Relaxed structures from a DFT study of NF3 adsorbed on amorphous HfO2 with 6.7 OH per nm²

They can include metastable forms and reference structures, such as a clean host or a free molecule. Learned potentials proposed many of the starting structures, and made any amorphous part.

A slab (F3H14Hf28NO63), relaxed in r2SCAN+rVV10 with the first 49 atoms held:
109
Lattice="11.0452 0 0 -0.3012 10.8186 0 0 0 30" pbc="T T F"
H 3.936 6.808 5
O 4.146 7.473 5.655
H 0.503 1.544 6.021
H 2.618 3.776 6.006
O 1.034 0.885 6.479
O 1.971 3.436 6.627
H 6.892 8.544 6.691
O 1.544 9.102 6.869
O 9.528 8.735 7.066
Hf 3.057 7.979 7.209
H 4.377 10.627 7.22
O 2.018 6.307 7.3
O 4.565 9.685 7.311
O 6.901 8.257 7.61
Hf -0.088 9.996 7.559
O 10.165 4.413 7.75
Hf 2.333 1.742 7.914
O 4.261 1.958 7.916
Hf 1.026 4.792 7.981
H 6.879 6.044 7.958
O 9.872 0.572 8.287
O 6.962 5.309 8.578
O 7.571 2.533 8.751
Hf 8.725 8.243 8.782
O 1.72 0.124 8.932
Hf 5.617 9.168 9.042
O 1.548 3.061 9.13
Hf 8.717 4.309 9.109
O 3.958 7.954 9.117
Hf 5.618 2.347 9.356
O 9.403 6.454 9.389
O 10.53 9.066 9.431
O 5.564 0.263 9.567
Hf 8.797 1.012 9.78
O 7.66 9.826 9.836
O 0.983 5.385 9.872
O 5.046 4.194 9.951
O 6.887 7.56 9.973
O 9.74 2.813 10.215
Hf 6.206 5.764 10.69
O 1.466 8.172 10.661
Hf 0.733 10.249 10.7
Hf -0.152 6.857 10.828
Hf 0.517 3.438 10.92
O 7.726 4.499 10.956
O 4.279 2.079 11.061
O 6.846 1.814 11.203
Hf 3.387 7.977 11.179
O 5.192 9.052 11.168
O 9.963 0.162 11.257
O 0.985 1.478 11.337
O 4.175 6.114 11.329
O 2.797 10.175 11.55
Hf 5.16 0.3 11.635
O 10.294 5.039 11.592
Hf 7.381 8.702 11.749
Hf 4.028 4.003 11.767
O 9.404 8.092 11.792
O 2.09 3.877 12.158
O 6.735 6.886 12.47
O 6.688 10.461 12.501
Hf 7.481 3.125 12.608
O 5.775 4.245 12.608
O 0.45 9.902 12.727
O 0.389 6.87 12.918
Hf 10.79 1.062 12.982
O 8.86 1.721 13.244
O -0.07 3.154 13.215
O 3.016 8.108 13.243
O 4.426 0.154 13.528
Hf 10.223 5.15 13.577
O 8.283 4.689 13.811
Hf 10.155 8.592 13.751
O 7.943 8.765 13.841
Hf 2.246 10.082 13.757
H 5.8 4.858 13.929
O 3.201 5.203 14.017
O 1.571 1.226 14.068
O 6.565 1.871 14.101
Hf 7.921 0.137 14.159
Hf 1.861 3.325 14.155
O 3.903 2.862 14.29
Hf 7.416 6.692 14.379
Hf 1.926 6.801 14.375
O 9.637 10.518 14.391
O 9.457 6.834 14.618
O 0.743 5.044 14.816
O 5.882 5.3 14.849
O 0.991 8.618 14.86
Hf 4.924 1.325 15.081
O 3.109 10.677 15.706
O 6.22 10.688 15.706
Hf 4.181 4.672 15.801
O 6.628 7.646 15.952
H 6.117 9.755 15.978
F 10.032 2.314 16.059
O 2.341 3.585 16.242
O 2.95 6.451 16.174
N 8.848 1.637 16.26
H 2.503 10.735 16.45
H 6.039 7.142 16.534
O 5.016 2.796 16.615
H 1.668 4.165 16.617
F 8.033 2.625 16.751
H 3.154 6.915 16.989
F 9.123 0.894 17.378
H 5.358 2.792 17.51
O 4.912 5.528 17.488
H 5.67 5.2 17.975

A slab (F3H14Hf28NO63), relaxed in r2SCAN+rVV10 with the first 49 atoms held:
109
Lattice="11.0452 0 0 -0.3012 10.8186 0 0 0 30" pbc="T T F"
H 3.936 6.808 5
O 4.146 7.473 5.655
H 0.503 1.544 6.021
H 2.618 3.776 6.006
O 1.034 0.885 6.479
O 1.971 3.436 6.627
H 6.892 8.544 6.691
O 1.544 9.102 6.869
O 9.528 8.735 7.066
Hf 3.057 7.979 7.209
H 4.377 10.627 7.22
O 2.018 6.307 7.3
O 4.565 9.685 7.311
O 6.901 8.257 7.61
Hf -0.088 9.996 7.559
O 10.165 4.413 7.75
Hf 2.333 1.742 7.914
O 4.261 1.958 7.916
Hf 1.026 4.792 7.981
H 6.879 6.044 7.958
O 9.872 0.572 8.287
O 6.962 5.309 8.578
O 7.571 2.533 8.751
Hf 8.725 8.243 8.782
O 1.72 0.124 8.932
Hf 5.617 9.168 9.042
O 1.548 3.061 9.13
Hf 8.717 4.309 9.109
O 3.958 7.954 9.117
Hf 5.618 2.347 9.356
O 9.403 6.454 9.389
O 10.53 9.066 9.431
O 5.564 0.263 9.567
Hf 8.797 1.012 9.78
O 7.66 9.826 9.836
O 0.983 5.385 9.872
O 5.046 4.194 9.951
O 6.887 7.56 9.973
O 9.74 2.813 10.215
Hf 6.206 5.764 10.69
O 1.466 8.172 10.661
Hf 0.733 10.249 10.7
Hf -0.152 6.857 10.828
Hf 0.517 3.438 10.92
O 7.726 4.499 10.956
O 4.279 2.079 11.061
O 6.846 1.814 11.203
Hf 3.387 7.977 11.179
O 5.192 9.052 11.168
O 9.96 0.163 11.259
O 0.983 1.477 11.339
O 4.174 6.113 11.329
O 2.796 10.174 11.548
Hf 5.159 0.301 11.636
O 10.295 5.039 11.592
Hf 7.381 8.7 11.749
Hf 4.028 4.004 11.764
O 9.404 8.091 11.791
O 2.091 3.874 12.157
O 6.734 6.885 12.469
O 6.689 10.46 12.5
Hf 7.48 3.122 12.612
O 5.772 4.24 12.611
O 0.45 9.902 12.727
O 0.389 6.87 12.917
Hf 10.788 1.062 12.986
O -0.072 3.156 13.217
O 3.017 8.107 13.242
O 8.858 1.72 13.256
O 4.42 0.158 13.527
Hf 10.223 5.152 13.576
Hf 10.155 8.589 13.75
O 8.282 4.69 13.809
O 7.941 8.761 13.84
Hf 2.245 10.081 13.757
H 5.796 4.859 13.929
O 3.202 5.198 14.015
O 1.568 1.225 14.073
O 6.56 1.863 14.097
Hf 7.915 0.13 14.159
Hf 1.863 3.326 14.154
O 3.9 2.858 14.307
Hf 7.415 6.69 14.378
Hf 1.929 6.799 14.374
O 9.635 10.511 14.388
O 9.456 6.833 14.619
O 0.746 5.046 14.813
O 5.879 5.301 14.848
O 0.991 8.616 14.86
Hf 4.926 1.317 15.087
O 3.108 10.67 15.706
O 6.207 10.669 15.692
Hf 4.183 4.664 15.802
O 6.624 7.645 15.95
H 6.109 9.735 15.963
N 10.082 1.997 16.156
O 2.334 3.584 16.246
O 2.951 6.447 16.171
F 8.756 1.511 16.304
H 6.037 7.14 16.532
H 2.505 10.719 16.453
O 5.036 2.794 16.616
H 1.669 4.176 16.618
F 9.962 3.243 16.727
H 3.158 6.909 16.987
F 10.733 1.296 17.122
H 5.427 2.799 17.49
O 4.906 5.524 17.49
H 5.654 5.196 17.992

A slab (F3H14Hf28NO63), relaxed in r2SCAN+rVV10 with the first 49 atoms held:
109
Lattice="11.0452 0 0 -0.3012 10.8186 0 0 0 30" pbc="T T F"
H 3.936 6.808 5
O 4.146 7.473 5.655
H 0.503 1.544 6.021
H 2.618 3.776 6.006
O 1.034 0.885 6.479
O 1.971 3.436 6.627
H 6.892 8.544 6.691
O 1.544 9.102 6.869
O 9.528 8.735 7.066
Hf 3.057 7.979 7.209
H 4.377 10.627 7.22
O 2.018 6.307 7.3
O 4.565 9.685 7.311
O 6.901 8.257 7.61
Hf -0.088 9.996 7.559
O 10.165 4.413 7.75
Hf 2.333 1.742 7.914
O 4.261 1.958 7.916
Hf 1.026 4.792 7.981
H 6.879 6.044 7.958
O 9.872 0.572 8.287
O 6.962 5.309 8.578
O 7.571 2.533 8.751
Hf 8.725 8.243 8.782
O 1.72 0.124 8.932
Hf 5.617 9.168 9.042
O 1.548 3.061 9.13
Hf 8.717 4.309 9.109
O 3.958 7.954 9.117
Hf 5.618 2.347 9.356
O 9.403 6.454 9.389
O 10.53 9.066 9.431
O 5.564 0.263 9.567
Hf 8.797 1.012 9.78
O 7.66 9.826 9.836
O 0.983 5.385 9.872
O 5.046 4.194 9.951
O 6.887 7.56 9.973
O 9.74 2.813 10.215
Hf 6.206 5.764 10.69
O 1.466 8.172 10.661
Hf 0.733 10.249 10.7
Hf -0.152 6.857 10.828
Hf 0.517 3.438 10.92
O 7.726 4.499 10.956
O 4.279 2.079 11.061
O 6.846 1.814 11.203
Hf 3.387 7.977 11.179
O 5.192 9.052 11.168
O 9.963 0.162 11.256
O 0.985 1.477 11.337
O 4.175 6.113 11.329
O 2.797 10.175 11.55
Hf 5.159 0.3 11.635
O 10.294 5.039 11.592
Hf 7.381 8.702 11.749
Hf 4.028 4.003 11.767
O 9.404 8.092 11.791
O 2.091 3.877 12.157
O 6.735 6.886 12.47
O 6.688 10.461 12.501
Hf 7.481 3.125 12.608
O 5.775 4.245 12.609
O 0.45 9.902 12.727
O 0.389 6.87 12.918
Hf 10.79 1.062 12.982
O 8.86 1.72 13.244
O -0.07 3.154 13.215
O 3.016 8.107 13.243
O 4.426 0.155 13.528
Hf 10.223 5.15 13.578
O 8.282 4.689 13.811
Hf 10.155 8.591 13.75
O 7.943 8.765 13.841
Hf 2.246 10.082 13.757
H 5.8 4.858 13.931
O 3.201 5.202 14.016
O 1.571 1.225 14.068
O 6.566 1.871 14.103
Hf 7.921 0.136 14.159
Hf 1.861 3.324 14.155
O 3.903 2.862 14.291
Hf 7.416 6.692 14.378
Hf 1.926 6.8 14.375
O 9.638 10.518 14.391
O 9.456 6.834 14.618
O 0.743 5.043 14.817
O 5.882 5.299 14.851
O 0.991 8.618 14.86
Hf 4.924 1.324 15.082
O 3.11 10.676 15.706
O 6.219 10.685 15.705
Hf 4.18 4.67 15.802
O 6.627 7.647 15.951
H 6.116 9.752 15.974
F 10.019 2.326 16.055
O 2.34 3.585 16.242
O 2.95 6.45 16.173
N 8.851 1.625 16.264
H 6.038 7.143 16.533
H 2.504 10.732 16.451
O 5.014 2.794 16.617
H 1.667 4.165 16.616
F 8.026 2.59 16.782
H 3.153 6.913 16.989
F 9.157 0.87 17.365
H 5.344 2.786 17.516
O 4.906 5.524 17.492
H 5.663 5.195 17.98

A slab (F3H14Hf28NO63), relaxed in r2SCAN+rVV10 with the first 49 atoms held:
109
Lattice="11.0452 0 0 -0.3012 10.8186 0 0 0 30" pbc="T T F"
H 3.936 6.808 5
O 4.146 7.473 5.655
H 0.503 1.544 6.021
H 2.618 3.776 6.006
O 1.034 0.885 6.479
O 1.971 3.436 6.627
H 6.892 8.544 6.691
O 1.544 9.102 6.869
O 9.528 8.735 7.066
Hf 3.057 7.979 7.209
H 4.377 10.627 7.22
O 2.018 6.307 7.3
O 4.565 9.685 7.311
O 6.901 8.257 7.61
Hf -0.088 9.996 7.559
O 10.165 4.413 7.75
Hf 2.333 1.742 7.914
O 4.261 1.958 7.916
Hf 1.026 4.792 7.981
H 6.879 6.044 7.958
O 9.872 0.572 8.287
O 6.962 5.309 8.578
O 7.571 2.533 8.751
Hf 8.725 8.243 8.782
O 1.72 0.124 8.932
Hf 5.617 9.168 9.042
O 1.548 3.061 9.13
Hf 8.717 4.309 9.109
O 3.958 7.954 9.117
Hf 5.618 2.347 9.356
O 9.403 6.454 9.389
O 10.53 9.066 9.431
O 5.564 0.263 9.567
Hf 8.797 1.012 9.78
O 7.66 9.826 9.836
O 0.983 5.385 9.872
O 5.046 4.194 9.951
O 6.887 7.56 9.973
O 9.74 2.813 10.215
Hf 6.206 5.764 10.69
O 1.466 8.172 10.661
Hf 0.733 10.249 10.7
Hf -0.152 6.857 10.828
Hf 0.517 3.438 10.92
O 7.726 4.499 10.956
O 4.279 2.079 11.061
O 6.846 1.814 11.203
Hf 3.387 7.977 11.179
O 5.192 9.052 11.168
O 9.959 0.164 11.262
O 0.979 1.48 11.341
O 4.171 6.112 11.326
Hf 5.155 0.3 11.635
O 10.304 5.035 11.602
O 2.797 10.179 11.55
Hf 7.384 8.696 11.745
Hf 4.024 4.007 11.763
O 9.408 8.089 11.791
O 2.088 3.867 12.163
O 6.729 6.888 12.468
O 6.692 10.458 12.489
Hf 7.48 3.126 12.607
O 5.769 4.24 12.606
O 0.452 9.903 12.729
O 0.391 6.87 12.92
Hf 10.793 1.063 12.993
O 3.023 8.11 13.239
O 8.863 1.727 13.257
O -0.07 3.153 13.25
O 4.436 0.15 13.534
Hf 10.228 5.148 13.589
O 8.272 4.71 13.776
Hf 10.161 8.591 13.753
O 7.946 8.763 13.835
Hf 2.251 10.085 13.761
H 5.797 4.868 13.918
O 3.211 5.194 14.012
Hf 7.918 0.131 14.14
O 1.578 1.224 14.071
O 6.566 1.863 14.09
Hf 1.87 3.33 14.168
O 3.906 2.855 14.316
Hf 7.42 6.696 14.377
Hf 1.939 6.801 14.374
O 9.633 10.52 14.394
O 9.463 6.834 14.625
O 0.763 5.058 14.82
O 5.885 5.307 14.838
O 0.999 8.618 14.859
Hf 4.937 1.322 15.091
O 3.122 10.675 15.711
O 6.259 10.704 15.716
Hf 4.199 4.67 15.804
O 6.637 7.647 15.955
H 6.167 9.776 16.006
O 2.974 6.458 16.165
O 2.359 3.589 16.253
N 9.321 3.982 16.314
F 8.62 2.796 16.355
H 6.054 7.141 16.541
H 2.521 10.727 16.459
O 5.072 2.807 16.611
H 1.689 4.158 16.649
F 8.391 4.874 16.82
H 3.183 6.924 16.978
F 10.182 3.838 17.385
H 5.528 2.821 17.453
O 4.928 5.534 17.487
H 5.657 5.197 18.01
